Relaxed structures: P42/mnm ZnF2(110) on P63mc CdS(10-10)

4 cells of ZnF2(110) on 3 of CdS(10-10), with [1-10] along [0001]; the film is strained by +2.1% and −0.6% in the plane and +0.1% along its normal. The learned potential PET-MAD placed the film on the substrate, for up to three pairs of terminations. DFT then relaxed up to 6 Å on each side of the interface, with the rest of the substrate held and the rest of the film rigid, and the same atoms of each slab alone.

The interface (36 Cd, 96 F, 36 S and 48 Zn atoms), relaxed in r2SCAN+rVV10:
216
Lattice="0 6.7608 0 -12.4477 0 0 0 0 53.76" pbc="T T F"
S -10.373 4.019 6.895
S -6.224 4.019 6.895
S -2.075 4.019 6.895
Cd -10.37 6.305 7.647
Cd -6.221 6.305 7.647
Cd -2.071 6.305 7.647
Cd -8.298 3.365 8.135
Cd -4.149 3.365 8.135
Cd 0 3.365 8.135
S -12.446 0.775 8.284
S -8.297 0.775 8.284
S -4.147 0.775 8.284
S -8.298 4.176 10.601
S -4.149 4.176 10.601
S 0 4.176 10.601
Cd -8.298 6.713 10.703
Cd -4.149 6.713 10.703
Cd 0 6.713 10.703
S -10.373 0.842 11.827
S -6.224 0.842 11.827
S -2.075 0.842 11.827
Cd -10.373 3.383 11.827
Cd -6.224 3.383 11.827
Cd -2.075 3.383 11.827
Cd -10.373 0.003 14.223
Cd -6.224 0.003 14.223
Cd -2.075 0.003 14.223
S -10.373 4.223 14.223
S -6.224 4.223 14.223
S -2.075 4.223 14.223
S -8.299 0.842 15.42
S -4.149 0.842 15.42
S 0 0.842 15.42
Cd -8.299 3.383 15.42
Cd -4.149 3.383 15.42
Cd 0 3.383 15.42
Cd -8.299 0.003 17.816
Cd -4.149 0.003 17.816
Cd 0 0.003 17.816
S -8.299 4.223 17.816
S -4.149 4.223 17.816
S 0 4.223 17.816
S -10.373 0.842 19.014
S -6.224 0.842 19.014
S -2.075 0.842 19.014
Cd -10.373 3.383 19.014
Cd -6.224 3.383 19.014
Cd -2.075 3.383 19.014
Cd -10.373 0.003 21.409
Cd -6.224 0.003 21.409
Cd -2.075 0.003 21.409
S -10.373 4.223 21.409
S -6.224 4.223 21.409
S -2.075 4.223 21.409
Cd -8.299 3.319 22.497
Cd -4.146 3.326 22.521
Cd -0.004 3.31 22.522
S -8.298 0.796 22.65
S -4.152 0.797 22.665
S -0.001 0.782 22.738
S -8.27 4.207 24.848
S -12.425 4.243 24.874
S -4.096 4.211 24.874
Cd -8.288 6.731 25.084
Cd -4.144 6.74 25.11
Cd -0.016 0.011 25.246
Cd -10.357 3.219 25.845
Cd -6.183 3.168 25.753
Cd -2.004 3.277 26.007
S -10.282 0.793 26.415
S -6.236 0.761 26.351
S -2.164 0.815 26.472
F -6.353 4.221 27.736
F -0.222 4.111 27.829
F -9.601 4.202 27.752
F -3.129 4.185 27.8
Zn -9.542 0.794 28.817
Zn -6.356 0.782 28.777
F -7.971 2.123 28.821
Zn -3.184 0.805 28.876
F -4.74 2.125 28.853
F -7.98 6.248 28.875
F -4.724 6.251 28.905
Zn -7.954 4.187 28.969
Zn -4.785 4.193 28.988
F -11.107 2.139 29.052
Zn -11.09 4.21 29.07
F -11.138 6.253 29.074
Zn -0.158 0.838 29.158
F -1.658 2.149 29.162
Zn -1.685 4.222 29.176
F -1.635 6.255 29.181
F -9.469 4.192 30.308
F -6.377 4.183 30.276
F -3.308 4.194 30.355
F -0.121 4.194 30.411
F -9.474 0.817 30.921
F -6.372 0.817 30.867
F -3.276 0.822 30.964
F -0.135 0.833 31.107
Zn -7.915 0.815 32.225
Zn -4.835 0.816 32.243
Zn -10.997 0.818 32.317
Zn -1.734 0.819 32.319
F -11.015 2.864 32.33
F -7.919 2.854 32.291
F -4.834 2.856 32.307
F -1.717 2.869 32.324
Zn -9.473 4.197 32.307
Zn -6.374 4.195 32.291
Zn -3.272 4.197 32.334
F -11.016 5.532 32.324
F -7.918 5.538 32.289
F -4.835 5.537 32.305
F -1.716 5.529 32.317
Zn -0.141 4.197 32.363
F -9.482 0.816 33.603
F -6.37 0.816 33.603
F -3.258 0.816 33.603
F -0.146 0.816 33.603
F -9.482 4.196 34.309
F -6.37 4.196 34.309
F -3.258 4.196 34.309
F -0.146 4.196 34.309
Zn -9.482 0.816 35.613
Zn -6.37 0.816 35.613
Zn -3.258 0.816 35.613
Zn -0.146 0.816 35.613
F -11.038 2.15 35.613
F -7.926 2.15 35.613
F -4.814 2.15 35.613
F -1.702 2.15 35.613
Zn -11.038 4.197 35.614
Zn -7.926 4.197 35.614
Zn -4.814 4.197 35.614
Zn -1.702 4.197 35.614
F -11.038 6.244 35.614
F -7.926 6.244 35.614
F -4.814 6.244 35.614
F -1.702 6.244 35.614
F -9.482 4.197 36.918
F -6.37 4.197 36.918
F -3.258 4.197 36.918
F -0.146 4.197 36.918
F -9.482 0.816 37.624
F -6.37 0.816 37.624
F -3.258 0.816 37.624
F -0.146 0.816 37.624
Zn -11.038 0.816 38.929
Zn -7.926 0.816 38.929
Zn -4.814 0.816 38.929
Zn -1.702 0.816 38.929
F -11.038 2.864 38.929
F -7.926 2.864 38.929
F -4.814 2.864 38.929
F -1.702 2.864 38.929
Zn -9.482 4.197 38.929
Zn -6.37 4.197 38.929
Zn -3.258 4.197 38.929
Zn -0.146 4.197 38.929
F -11.038 5.53 38.929
F -7.926 5.53 38.929
F -4.814 5.53 38.929
F -1.702 5.53 38.929
F -9.482 0.816 40.234
F -6.37 0.816 40.234
F -3.258 0.816 40.234
F -0.146 0.816 40.234
F -9.482 4.196 40.94
F -6.37 4.196 40.94
F -3.258 4.196 40.94
F -0.146 4.196 40.94
F -11.043 2.155 42.238
F -7.931 2.155 42.238
F -4.819 2.155 42.238
F -1.707 2.155 42.238
Zn -11.038 4.196 42.205
Zn -7.926 4.196 42.205
Zn -4.814 4.196 42.205
Zn -1.702 4.196 42.205
F -11.042 6.239 42.239
F -7.93 6.239 42.239
F -4.819 6.239 42.239
F -1.707 6.239 42.239
Zn -9.486 0.816 42.28
Zn -6.374 0.816 42.28
Zn -3.262 0.816 42.28
Zn -0.15 0.816 42.28
F -9.481 4.193 43.515
F -6.37 4.193 43.515
F -3.258 4.193 43.515
F -0.146 4.193 43.515
F -9.48 0.823 44.278
F -6.368 0.823 44.278
F -3.256 0.823 44.278
F -0.144 0.823 44.278
Zn -9.48 4.201 45.484
Zn -6.368 4.201 45.484
Zn -3.256 4.201 45.484
Zn -0.144 4.201 45.484
Zn -11.034 0.819 45.705
Zn -7.922 0.819 45.705
Zn -4.81 0.819 45.705
Zn -1.698 0.819 45.705
F -11.036 2.955 45.692
F -7.924 2.955 45.692
F -4.812 2.955 45.692
F -1.7 2.955 45.692
F -11.038 5.447 45.686
F -7.926 5.447 45.686
F -4.814 5.447 45.686
F -1.702 5.447 45.686
F -9.477 0.817 46.844
F -6.365 0.817 46.844
F -3.253 0.817 46.844
F -0.141 0.817 46.844

The strained slab of P42/mnm ZnF2(110) alone (96 F and 48 Zn atoms), relaxed in r2SCAN+rVV10:
144
Lattice="0 6.7608 0 -12.4477 0 0 0 0 33.6" pbc="T T F"
F -9.477 4.192 7.238
F -6.365 4.192 7.238
F -3.253 4.192 7.238
F -0.141 4.192 7.238
F -11.033 2.06 8.39
F -7.921 2.06 8.39
F -4.809 2.06 8.39
F -1.698 2.06 8.39
Zn -11.033 4.194 8.371
Zn -7.921 4.194 8.371
Zn -4.809 4.194 8.371
Zn -1.697 4.194 8.371
F -11.033 6.328 8.386
F -7.921 6.328 8.386
F -4.809 6.328 8.386
F -1.698 6.328 8.386
Zn -9.477 0.813 8.594
Zn -6.365 0.813 8.594
Zn -3.253 0.813 8.594
Zn -0.141 0.813 8.594
F -9.478 4.195 9.798
F -6.366 4.195 9.798
F -3.254 4.195 9.798
F -0.142 4.195 9.798
F -9.479 0.81 10.554
F -6.367 0.81 10.554
F -3.255 0.81 10.554
F -0.143 0.81 10.554
F -11.034 2.85 11.829
F -7.922 2.85 11.829
F -4.811 2.85 11.829
F -1.699 2.85 11.829
Zn -9.479 4.191 11.793
Zn -6.367 4.191 11.793
Zn -3.255 4.191 11.793
Zn -0.143 4.191 11.793
F -11.034 5.532 11.831
F -7.922 5.532 11.831
F -4.811 5.532 11.831
F -1.699 5.532 11.832
Zn -11.035 0.811 11.868
Zn -7.923 0.811 11.868
Zn -4.811 0.811 11.868
Zn -1.699 0.811 11.868
F -9.479 0.811 13.13
F -6.367 0.811 13.13
F -3.255 0.811 13.13
F -0.143 0.811 13.13
F -9.479 4.191 13.836
F -6.367 4.191 13.836
F -3.255 4.191 13.836
F -0.143 4.191 13.836
Zn -9.479 0.811 15.141
Zn -6.367 0.811 15.141
Zn -3.255 0.811 15.141
Zn -0.143 0.811 15.141
F -11.035 2.144 15.141
F -7.923 2.144 15.141
F -4.811 2.144 15.141
F -1.699 2.144 15.141
Zn -11.035 4.191 15.141
Zn -7.923 4.191 15.141
Zn -4.811 4.191 15.141
Zn -1.699 4.191 15.141
F -11.035 6.238 15.141
F -7.923 6.238 15.141
F -4.811 6.238 15.141
F -1.699 6.238 15.141
F -9.479 4.191 16.446
F -6.367 4.191 16.446
F -3.255 4.191 16.446
F -0.143 4.191 16.446
F -9.479 0.81 17.152
F -6.367 0.81 17.152
F -3.255 0.81 17.152
F -0.143 0.81 17.152
Zn -11.035 0.811 18.457
Zn -7.923 0.811 18.457
Zn -4.811 0.811 18.457
Zn -1.699 0.811 18.457
F -11.035 2.858 18.457
F -7.923 2.858 18.457
F -4.811 2.858 18.457
F -1.699 2.858 18.457
Zn -9.479 4.191 18.457
Zn -6.367 4.191 18.457
Zn -3.255 4.191 18.457
Zn -0.143 4.191 18.457
F -11.035 5.524 18.457
F -7.923 5.524 18.457
F -4.811 5.524 18.457
F -1.699 5.524 18.457
F -9.479 0.811 19.762
F -6.367 0.811 19.762
F -3.255 0.811 19.762
F -0.143 0.811 19.762
F -9.479 4.191 20.468
F -6.367 4.191 20.468
F -3.255 4.191 20.468
F -0.143 4.191 20.468
Zn -11.034 4.19 21.732
Zn -7.923 4.19 21.732
Zn -4.811 4.19 21.732
Zn -1.699 4.19 21.732
Zn -9.483 0.81 21.807
Zn -6.371 0.81 21.807
Zn -3.259 0.81 21.807
Zn -0.147 0.81 21.807
F -11.04 2.149 21.766
F -7.928 2.149 21.766
F -4.816 2.149 21.766
F -1.704 2.149 21.766
F -11.039 6.233 21.767
F -7.927 6.233 21.767
F -4.815 6.233 21.767
F -1.703 6.233 21.767
F -9.478 4.187 23.043
F -6.366 4.187 23.043
F -3.254 4.187 23.043
F -0.142 4.187 23.043
F -9.477 0.817 23.806
F -6.365 0.817 23.806
F -3.253 0.817 23.806
F -0.141 0.817 23.806
Zn -9.477 4.195 25.011
Zn -6.365 4.195 25.011
Zn -3.253 4.195 25.011
Zn -0.141 4.195 25.011
Zn -11.03 0.813 25.233
Zn -7.918 0.813 25.233
Zn -4.807 0.813 25.233
Zn -1.695 0.813 25.233
F -11.033 2.95 25.22
F -7.921 2.95 25.22
F -4.809 2.95 25.22
F -1.697 2.95 25.22
F -11.035 5.441 25.214
F -7.923 5.441 25.214
F -4.811 5.441 25.214
F -1.699 5.441 25.214
F -9.474 0.811 26.372
F -6.362 0.811 26.372
F -3.25 0.811 26.372
F -0.138 0.811 26.372
